Relaxed crystal structures

Li4Ni3Sn(PO4)4 (Pm), relaxed in r2SCAN+U:
{"group": "Pm", "cell": {"a": 4.743, "b": 5.836, "c": 10.9, "beta": 94.87}, "sites": [["Li", "2c", 0, 0.253, 0], ["Li", "2c", 0.4138, 0.2372, 0.5387], ["Ni", "1a", -0.0344, 0, 0.7463], ["Ni", "1a", 0.5219, 0, 0.2053], ["Ni", "1b", 0.4806, 0.5, 0.7935], ["Sn", "1b", 0.9957, 0.5, 0.2998], ["P", "1a", 0.5678, 0, 0.9142], ["P", "1a", 0.8405, 0, 0.4337], ["P", "1b", 0.0172, 0.5, 0.6311], ["P", "1b", 0.4289, 0.5, 0.08], ["O", "1a", 0.1605, 0, 0.4429], ["O", "1a", 0.2465, 0, 0.9089], ["O", "1a", 0.7181, 0, 0.0461], ["O", "1a", 0.722, 0, 0.5617], ["O", "1b", 0.1274, 0.5, 0.5025], ["O", "1b", 0.2771, 0.5, 0.9486], ["O", "1b", 0.7505, 0.5, 0.0828], ["O", "1b", 0.696, 0.5, 0.6298], ["O", "2c", 0.1647, 0.2888, 0.6962], ["O", "2c", 0.3156, 0.283, 0.1427], ["O", "2c", 0.7075, 0.2058, 0.3551], ["O", "2c", 0.6958, 0.2073, 0.8466]]}

Li4CoMn3(PO4)4 (Pm), relaxed in r2SCAN+U:
{"group": "Pm", "cell": {"a": 4.724, "b": 6.059, "c": 10.379, "beta": 90.02}, "sites": [["Li", "2c", 0, 0.25, 0], ["Li", "2c", 0.4967, 0.2499, 0.4931], ["Co", "1a", 0.4736, 0, 0.2151], ["Mn", "1a", 0.024, 0, 0.7169], ["Mn", "1b", 0.5272, 0.5, 0.7789], ["Mn", "1b", 0.9701, 0.5, 0.277], ["P", "1a", 0.588, 0, 0.9095], ["P", "1a", 0.9061, 0, 0.401], ["P", "1b", 0.0889, 0.5, 0.5881], ["P", "1b", 0.4128, 0.5, 0.0902], ["O", "1a", 0.2286, 0, 0.3948], ["O", "1a", 0.2656, 0, 0.9052], ["O", "1a", 0.7101, 0, 0.0476], ["O", "1a", 0.7882, 0, 0.5396], ["O", "1b", 0.2118, 0.5, 0.4505], ["O", "1b", 0.2847, 0.5, 0.9535], ["O", "1b", 0.7353, 0.5, 0.0911], ["O", "1b", 0.7665, 0.5, 0.5915], ["O", "2c", 0.222, 0.2976, 0.6578], ["O", "2c", 0.2824, 0.2963, 0.1607], ["O", "2c", 0.722, 0.2017, 0.8395], ["O", "2c", 0.7679, 0.2013, 0.332]]}

Li4Ni3Mn(PO4)4 (Pm), relaxed in r2SCAN+U:
{"group": "Pm", "cell": {"a": 4.691, "b": 5.914, "c": 10.142, "beta": 89.95}, "sites": [["Li", "2c", 0, 0.249, 0], ["Li", "2c", 0.4959, 0.2508, 0.4917], ["Ni", "1a", 0.0158, 0, 0.7177], ["Ni", "1a", 0.48, 0, 0.2224], ["Ni", "1b", 0.9768, 0.5, 0.272], ["Mn", "1b", 0.5186, 0.5, 0.773], ["P", "1a", 0.5874, 0, 0.9037], ["P", "1a", 0.9133, 0, 0.4019], ["P", "1b", 0.0782, 0.5, 0.582], ["P", "1b", 0.4122, 0.5, 0.0949], ["O", "1a", 0.238, 0, 0.3967], ["O", "1a", 0.2631, 0, 0.8947], ["O", "1a", 0.6997, 0, 0.0466], ["O", "1a", 0.7923, 0, 0.5434], ["O", "1b", 0.2046, 0.5, 0.4414], ["O", "1b", 0.2903, 0.5, 0.954], ["O", "1b", 0.7372, 0.5, 0.0977], ["O", "1b", 0.7543, 0.5, 0.5844], ["O", "2c", 0.2125, 0.2921, 0.6534], ["O", "2c", 0.2736, 0.2924, 0.165], ["O", "2c", 0.7315, 0.2042, 0.8332], ["O", "2c", 0.7733, 0.2062, 0.3305]]}

Li4CuNi3(PO4)4 (Pm), relaxed in r2SCAN+U:
{"group": "Pm", "cell": {"a": 4.681, "b": 5.924, "c": 9.96, "beta": 90.83}, "sites": [["Li", "2c", 0, 0.2517, 0], ["Li", "2c", 0.4875, 0.2535, 0.4958], ["Cu", "1a", 0.9427, 0, 0.279], ["Ni", "1a", 0.5126, 0, 0.7721], ["Ni", "1b", 0.013, 0.5, 0.7223], ["Ni", "1b", 0.4754, 0.5, 0.219], ["P", "1a", 0.0693, 0, 0.5895], ["P", "1a", 0.4107, 0, 0.0932], ["P", "1b", 0.5815, 0.5, 0.9026], ["P", "1b", 0.9103, 0.5, 0.4037], ["O", "1a", 0.1791, 0, 0.4433], ["O", "1a", 0.2978, 0, 0.9466], ["O", "1a", 0.7398, 0, 0.1021], ["O", "1a", 0.7443, 0, 0.5942], ["O", "1b", 0.2351, 0.5, 0.3997], ["O", "1b", 0.2561, 0.5, 0.8975], ["O", "1b", 0.705, 0.5, 0.0468], ["O", "1b", 0.79, 0.5, 0.547], ["O", "2c", 0.2145, 0.206, 0.6599], ["O", "2c", 0.276, 0.2095, 0.1602], ["O", "2c", 0.7199, 0.2935, 0.8307], ["O", "2c", 0.7669, 0.2962, 0.3309]]}

Li2NiMn(PO4)2 (Pmc21), relaxed in r2SCAN+U:
{"group": "Pmc2_1", "cell": {"a": 5.984, "b": 4.708, "c": 10.223}, "sites": [["Li", "4c", 0.2498, 0.7529, 0], ["Ni", "2a", 0, 0.2305, 0.2233], ["Mn", "2b", 0.5, 0.2782, 0.7788], ["P", "2a", 0, 0.3404, 0.9073], ["P", "2b", 0.5, 0.1648, 0.0915], ["O", "2a", 0, 0.017, 0.8982], ["O", "2a", 0, 0.4537, 0.0489], ["O", "2b", 0.5, 0.0359, 0.9529], ["O", "2b", 0.5, 0.4882, 0.0914], ["O", "4c", 0.2929, 0.0339, 0.1619], ["O", "4c", 0.2018, 0.4834, 0.8367]]}

LiMnPO4 (Pnma), relaxed in r2SCAN+U:
{"group": "Pnma", "cell": {"a": 10.441, "b": 6.105, "c": 4.728}, "sites": [["Li", "4a", 0, 0, 0], ["Mn", "4c", 0.2808, 0.25, 0.97], ["P", "4c", 0.0909, 0.25, 0.4087], ["O", "4c", 0.0946, 0.25, 0.7311], ["O", "4c", 0.454, 0.25, 0.2141], ["O", "8d", 0.1603, 0.049, 0.2762]]}

LiNiPO4 (Pnma), relaxed in r2SCAN+U:
{"group": "Pnma", "cell": {"a": 10.035, "b": 5.852, "c": 4.676}, "sites": [["Li", "4a", 0, 0, 0], ["Ni", "4c", 0.2747, 0.25, 0.9828], ["P", "4c", 0.0935, 0.25, 0.417], ["O", "4c", 0.0983, 0.25, 0.7424], ["O", "4c", 0.4504, 0.25, 0.203], ["O", "8d", 0.165, 0.0417, 0.2758]]}
